Relaxed structures: Fm-3m Pb(110) on P42/mnm SnO2(110)

4 cells of Pb(110) on 3 of SnO2(110), with [1-10] along [1-10]; the film is strained by −3.1% and −4.2% in the plane and +5.6% along its normal. The learned potential PET-MAD placed the film on the substrate, for up to three pairs of terminations. DFT then relaxed up to 6 Å on each side of the interface, with the rest of the substrate held and the rest of the film rigid, and the same atoms of each slab alone.

The interface (O72Pb28Sn36), relaxed in r2SCAN+rVV10:
136
Lattice="0 6.7203 0 -9.6145 0 0 0 0 46.08" pbc="T T F"
O -6.411 0 6.939
O -3.206 0 6.939
O -0.001 0 6.939
O -8.012 2.111 8.112
O -4.807 2.111 8.112
O -1.602 2.111 8.112
O -8.013 4.6 8.11
O -4.808 4.6 8.11
O -1.603 4.6 8.11
Sn -8.012 6.716 8.104
Sn -4.808 6.716 8.104
Sn -1.603 6.716 8.104
Sn -6.411 3.356 8.375
Sn -3.206 3.356 8.375
Sn -0.001 3.356 8.375
O -9.613 6.716 9.552
O -6.408 6.716 9.552
O -3.203 6.716 9.552
O -6.41 3.359 10.368
O -3.205 3.359 10.368
O -0.001 3.359 10.368
O -8.012 1.313 11.645
O -4.807 1.313 11.645
O -1.602 1.313 11.645
O -8.012 5.403 11.646
O -4.807 5.403 11.646
O -1.603 5.403 11.646
Sn -6.41 6.718 11.598
Sn -3.205 6.718 11.598
Sn 0 6.718 11.598
Sn -8.012 3.358 11.688
Sn -4.808 3.358 11.688
Sn -1.603 3.358 11.688
O -6.41 3.36 12.944
O -3.205 3.36 12.944
O 0 3.36 12.944
O -6.41 0 13.692
O -3.205 0 13.692
O 0 0 13.692
Sn -8.012 0 14.998
Sn -4.807 0 14.998
Sn -1.602 0 14.998
O -8.012 2.054 14.998
O -4.807 2.054 14.998
O -1.602 2.054 14.998
Sn -6.41 3.36 14.998
Sn -3.205 3.36 14.998
Sn 0 3.36 14.998
O -8.012 4.666 14.998
O -4.807 4.666 14.998
O -1.602 4.666 14.998
O -6.41 0 16.305
O -3.205 0 16.305
O 0 0 16.305
O -6.41 3.36 17.052
O -3.205 3.36 17.052
O 0 3.36 17.052
Sn -6.41 0 18.359
Sn -3.205 0 18.359
Sn 0 0 18.359
O -8.012 1.306 18.359
O -4.807 1.306 18.359
O -1.602 1.306 18.359
Sn -8.012 3.36 18.359
Sn -4.807 3.36 18.359
Sn -1.602 3.36 18.359
O -8.012 5.414 18.359
O -4.807 5.414 18.359
O -1.602 5.414 18.359
O -6.41 3.36 19.665
O -3.205 3.36 19.665
O 0 3.36 19.665
O -6.41 0 20.413
O -3.205 0 20.413
O 0 0 20.413
Sn -8.021 0.008 21.694
Sn -4.798 0.008 21.693
Sn -1.602 0.005 21.736
O -8.012 2.058 21.698
O -4.807 2.058 21.698
O -1.602 2.056 21.716
Sn -9.612 3.362 21.717
Sn -6.409 3.361 21.708
Sn -3.206 3.362 21.717
O -8.01 4.675 21.735
O -4.808 4.675 21.735
O -1.602 4.673 21.739
O -9.599 0.034 23.048
O -6.409 0.04 22.988
O -3.22 0.034 23.047
O -9.597 3.315 23.768
O -6.409 3.305 23.755
O -3.221 3.315 23.768
Sn -6.409 0.008 24.984
O -1.602 5.383 24.993
Sn -1.601 3.349 25.078
Sn -7.996 3.354 25.079
Sn -4.821 3.354 25.079
O -7.955 5.41 25.087
O -4.862 5.41 25.087
Sn -3.202 6.702 25.103
Sn -0.001 6.702 25.104
O -7.979 1.294 25.215
O -4.838 1.294 25.216
O -1.602 1.308 25.187
O -9.6 3.42 26.393
O -6.409 3.392 26.392
O -3.217 3.42 26.393
Pb -9.346 5.707 28.032
Pb -3.468 5.704 28.031
Pb -9.235 2.279 28.452
Pb -3.579 2.276 28.453
Pb -6.407 0.358 28.606
Pb -6.405 3.79 28.663
Pb -1.599 4.184 30.36
Pb -1.598 0.706 30.532
Pb -8.098 6.285 31.27
Pb -4.713 6.287 31.267
Pb -8.611 2.829 31.895
Pb -4.197 2.829 31.896
Pb -6.405 1.153 33.765
Pb -1.597 1.153 33.765
Pb -6.405 4.513 33.765
Pb -1.597 4.513 33.765
Pb -8.808 2.837 35.611
Pb -4.001 2.837 35.611
Pb -8.808 6.197 35.611
Pb -4.001 6.197 35.611
Pb -6.405 1.152 37.514
Pb -1.598 1.152 37.514
Pb -6.405 4.512 37.514
Pb -1.598 4.512 37.514
Pb -8.803 2.835 39.147
Pb -3.996 2.835 39.147
Pb -8.803 6.195 39.147
Pb -3.996 6.195 39.147

The strained slab of Fm-3m Pb(110) alone (Pb28), relaxed in r2SCAN+rVV10:
28
Lattice="0 6.7203 0 -9.6145 0 0 0 0 24" pbc="T T F"
Pb -8.806 2.942 6.583
Pb -3.997 2.96 6.582
Pb -8.804 6.303 6.583
Pb -3.999 6.32 6.583
Pb -6.402 1.274 8.218
Pb -1.595 1.305 8.218
Pb -6.402 4.633 8.218
Pb -1.595 4.666 8.217
Pb -8.806 2.961 10.019
Pb -3.998 2.959 10.019
Pb -8.806 6.321 10.019
Pb -3.999 6.319 10.019
Pb -6.403 1.279 11.999
Pb -1.596 1.279 11.999
Pb -6.403 4.639 11.999
Pb -1.596 4.639 11.999
Pb -8.807 2.963 13.845
Pb -4 2.963 13.845
Pb -8.807 6.323 13.845
Pb -4 6.323 13.845
Pb -6.403 1.278 15.748
Pb -1.596 1.278 15.748
Pb -6.403 4.638 15.748
Pb -1.596 4.638 15.748
Pb -8.802 2.961 17.381
Pb -3.995 2.961 17.381
Pb -8.802 6.321 17.381
Pb -3.995 6.321 17.381
